Relaxed point defects in LiHf2N3 (C2/m)

Each is one defect in a periodic cell, named by the atoms that it adds and removes. Nearby atoms may have rearranged, and its site needn't be the most stable one. Unless it was free, the lattice is the bulk crystal's, which may come from another functional.

One N vacancy (Hf32Li16N47), relaxed in r2SCAN:
95
Lattice="3.6888 0 -10.3062 -5.5322 -9.5509 0 -5.5322 9.5509 0" pbc="T T T"
Li -4.619 -3.193 -10.302
Hf 0.935 0 -10.297
Li -4.619 3.193 -10.302
N -3.592 -4.779 -8.957
N -0.836 0 -8.955
N -3.592 4.779 -8.957
N -0.961 -6.306 -8.928
N -0.96 -3.254 -8.931
N -3.739 -1.52 -8.92
N 1.802 -1.505 -8.907
N -3.739 1.52 -8.92
N 1.802 1.505 -8.907
N -0.96 3.254 -8.931
N -0.961 6.306 -8.928
Hf -2.762 -6.409 -7.736
Hf 0.005 -4.764 -7.739
Hf -2.764 -3.169 -7.736
Hf -5.502 -1.675 -7.675
Hf -0.032 -1.638 -7.742
Hf -2.777 0 -7.745
Hf -0.032 1.638 -7.742
Hf -5.502 1.675 -7.675
Hf -2.764 3.169 -7.736
Hf 0.005 4.764 -7.739
Hf -2.762 6.409 -7.736
Hf 2.629 0 -7.606
N -7.323 -1.509 -6.556
N -7.323 1.509 -6.556
N -4.57 -6.291 -6.534
N -1.934 -4.778 -6.503
N -4.572 -3.246 -6.545
N -1.801 -1.517 -6.531
N -4.722 0 -6.53
N 0.833 0 -6.489
N -1.801 1.517 -6.531
N -4.572 3.246 -6.545
N -1.934 4.778 -6.503
N -4.57 6.291 -6.534
Hf -3.682 -4.787 -5.151
Li -0.923 -3.239 -5.151
Hf -6.447 0 -5.159
Li -0.923 3.239 -5.151
Hf -3.682 4.787 -5.151
Li -3.728 -7.983 -5.111
Li -6.453 -3.264 -5.146
Li -3.661 -1.559 -5.139
Hf -0.941 0 -5.145
Li -3.661 1.559 -5.139
Li -6.453 3.264 -5.146
Li -3.728 7.983 -5.111
N -2.809 -6.298 -3.773
N -5.436 -4.78 -3.806
N -2.806 -3.258 -3.775
N -5.573 -1.517 -3.775
N -0.039 -1.516 -3.763
N -8.201 0 -3.81
N -2.678 0 -3.806
N -5.573 1.517 -3.775
N -0.039 1.516 -3.763
N -2.806 3.258 -3.775
N -5.436 4.78 -3.806
N -2.809 6.298 -3.773
Hf -4.615 -6.394 -2.577
Hf -1.85 -4.773 -2.565
Hf -4.612 -3.156 -2.58
Hf -7.379 -1.633 -2.61
Hf -1.847 -1.626 -2.575
Hf -4.596 0 -2.582
Hf -7.379 1.633 -2.61
Hf -1.847 1.626 -2.575
Hf -4.612 3.156 -2.58
Hf -1.85 4.773 -2.565
Hf -4.615 6.394 -2.577
Hf 0.91 0 -2.548
N -6.411 -6.298 -1.375
N -3.778 -4.776 -1.351
N -6.408 -3.258 -1.385
N -9.161 -1.511 -1.363
N -3.643 -1.518 -1.381
N -9.161 1.511 -1.363
N -3.643 1.518 -1.381
N -6.408 3.258 -1.385
N -3.778 4.776 -1.351
N -6.411 6.298 -1.375
N -6.538 0 -1.338
N -1.009 0 -1.339
Hf -8.198 0 -0.063
Li -5.595 -7.909 -0.029
Hf -5.532 -4.774 -0.005
Li -2.772 -3.242 -0.008
Li -5.505 -1.56 -0.012
Li -5.505 1.56 -0.012
Li -2.772 3.242 -0.008
Hf -5.532 4.774 -0.005
Li -5.595 7.909 -0.029
